Relaxed structures: I41/amd Sn(100) on R-3m Sb(0001)

6 cells of Sn(100) on 7 of Sb(0001), with [013] along [41-50]; the film is strained by +3.8% and −1.9% in the plane and −0.2% along its normal. The learned potential PET-MAD placed the film on the substrate, for up to three pairs of terminations. DFT then relaxed up to 6 Å on each side of the interface, with the rest of the substrate held and the rest of the film rigid, and the same atoms of each slab alone.

The interface (Sb56Sn48), relaxed in r2SCAN+rVV10:
104
Lattice="-2.1648 11.2488 0 -8.6593 -7.4992 0 0 0 38.4" pbc="T T F"
Sb -8.659 -7.494 6.95
Sb -6.494 -3.744 6.95
Sb -8.659 0.005 6.95
Sb -4.329 0.005 6.95
Sb -6.494 3.755 6.95
Sb -2.164 3.755 6.95
Sb -4.329 7.504 6.95
Sb -8.656 -2.495 8.452
Sb -4.327 -2.495 8.452
Sb -6.492 1.255 8.452
Sb -2.162 1.255 8.452
Sb -8.656 5.004 8.452
Sb -4.327 5.004 8.452
Sb -2.162 8.754 8.452
Sb -8.654 -4.996 10.771
Sb -6.49 -1.246 10.771
Sb -2.16 -1.246 10.771
Sb -8.654 2.503 10.771
Sb -4.325 2.503 10.771
Sb -6.49 6.253 10.771
Sb -2.16 6.253 10.771
Sb -6.495 -3.75 12.261
Sb -8.659 0 12.261
Sb -4.33 0 12.261
Sb 0 0 12.261
Sb -6.495 3.75 12.261
Sb -2.165 3.75 12.261
Sb -4.33 7.499 12.261
Sb -8.659 -2.5 14.523
Sb -4.33 -2.5 14.523
Sb -6.495 1.25 14.523
Sb -2.165 1.25 14.523
Sb -8.659 5 14.523
Sb -4.33 5 14.523
Sb -2.165 8.749 14.523
Sb -8.661 -5.012 16.038
Sb -6.493 -1.255 16.042
Sb -2.161 -1.25 16.035
Sb -8.664 2.499 16.039
Sb -4.336 2.487 16.044
Sb -6.501 6.245 16.043
Sb -2.163 6.245 16.047
Sb -8.647 -7.481 18.297
Sb -6.449 -3.747 18.256
Sb -8.67 -0.032 18.255
Sb -4.355 0.055 18.298
Sb -6.524 3.735 18.266
Sb -2.124 3.74 18.274
Sb -4.334 7.538 18.286
Sb -4.327 4.997 19.725
Sb -8.636 -2.504 19.818
Sb -4.337 -2.491 19.843
Sb -2.17 1.255 19.845
Sb -8.637 5.022 19.83
Sb -2.138 8.739 19.811
Sb -6.517 1.255 19.855
Sn -6.532 -0.995 22.749
Sn -7.563 -4.405 22.785
Sn -4.538 -3.792 22.788
Sn -3.148 -0.756 22.769
Sn -8.783 1.306 22.778
Sn -5.298 1.944 22.805
Sn -2.287 2.555 22.832
Sn -7.518 4.197 22.815
Sn -4.372 5.248 22.811
Sn -1.067 5.492 22.764
Sn -3.212 8.159 22.846
Sn -0.045 0.185 22.866
Sn -7.427 -4.526 25.723
Sn -4.453 -3.481 25.747
Sn -9.653 -1.962 25.741
Sn -6.687 -1.093 25.695
Sn -3.105 -0.732 25.714
Sn -8.781 1.493 25.726
Sn -0.158 0.169 25.773
Sn -5.232 1.681 25.752
Sn -2.283 2.76 25.773
Sn -7.456 4.283 25.761
Sn -4.506 5.165 25.797
Sn -3.111 7.961 25.773
Sn -7.767 -4.127 28.7
Sn -6.316 -1.428 28.703
Sn -3.437 -0.377 28.7
Sn -8.48 1.071 28.703
Sn -5.602 2.123 28.7
Sn -1.986 2.321 28.703
Sn -10.645 3.571 28.703
Sn -7.767 4.622 28.7
Sn -4.151 4.821 28.703
Sn -1.272 5.872 28.7
Sn -6.316 7.321 28.703
Sn -3.437 8.372 28.7
Sn -7.455 -4.484 31.634
Sn -4.443 -3.585 31.643
Sn -9.62 -1.984 31.634
Sn -6.608 -1.085 31.643
Sn -3.125 -0.734 31.634
Sn -0.113 0.165 31.643
Sn -8.773 1.415 31.643
Sn -5.29 1.766 31.634
Sn -2.278 2.665 31.643
Sn -7.455 4.265 31.634
Sn -4.443 5.165 31.643
Sn -3.125 8.015 31.634

The strained slab of I41/amd Sn(100) alone (Sn48), relaxed in r2SCAN+rVV10:
48
Lattice="-2.1648 11.2488 0 -8.6593 -7.4992 0 0 0 22.4" pbc="T T F"
Sn -7.499 -4.468 6.798
Sn -4.483 -3.592 6.79
Sn -9.615 -1.971 6.786
Sn -6.59 -1.055 6.797
Sn -3.12 -0.721 6.786
Sn -0.095 0.194 6.797
Sn -8.812 1.407 6.79
Sn -5.334 1.782 6.799
Sn -2.318 2.657 6.789
Sn -7.45 4.278 6.787
Sn -4.425 5.194 6.797
Sn -3.169 8.031 6.798
Sn -7.435 -4.505 9.72
Sn -4.467 -3.536 9.717
Sn -9.62 -2.001 9.714
Sn -6.653 -1.048 9.722
Sn -3.125 -0.751 9.714
Sn -0.159 0.202 9.721
Sn -8.797 1.464 9.717
Sn -5.27 1.744 9.721
Sn -2.302 2.713 9.717
Sn -7.455 4.248 9.714
Sn -4.489 5.201 9.722
Sn -3.105 7.993 9.721
Sn -7.768 -4.121 12.661
Sn -6.317 -1.423 12.665
Sn -3.439 -0.372 12.661
Sn -8.482 1.077 12.665
Sn -5.604 2.128 12.661
Sn -1.988 2.326 12.665
Sn -10.647 3.576 12.665
Sn -7.768 4.628 12.661
Sn -4.152 4.826 12.665
Sn -1.274 5.877 12.661
Sn -6.317 7.326 12.665
Sn -3.439 8.377 12.661
Sn -7.457 -4.479 15.596
Sn -4.445 -3.579 15.604
Sn -9.622 -1.979 15.596
Sn -6.609 -1.08 15.604
Sn -3.127 -0.729 15.596
Sn -0.115 0.17 15.604
Sn -8.774 1.42 15.604
Sn -5.292 1.771 15.596
Sn -2.28 2.67 15.604
Sn -7.457 4.271 15.596
Sn -4.445 5.17 15.604
Sn -3.127 8.02 15.596
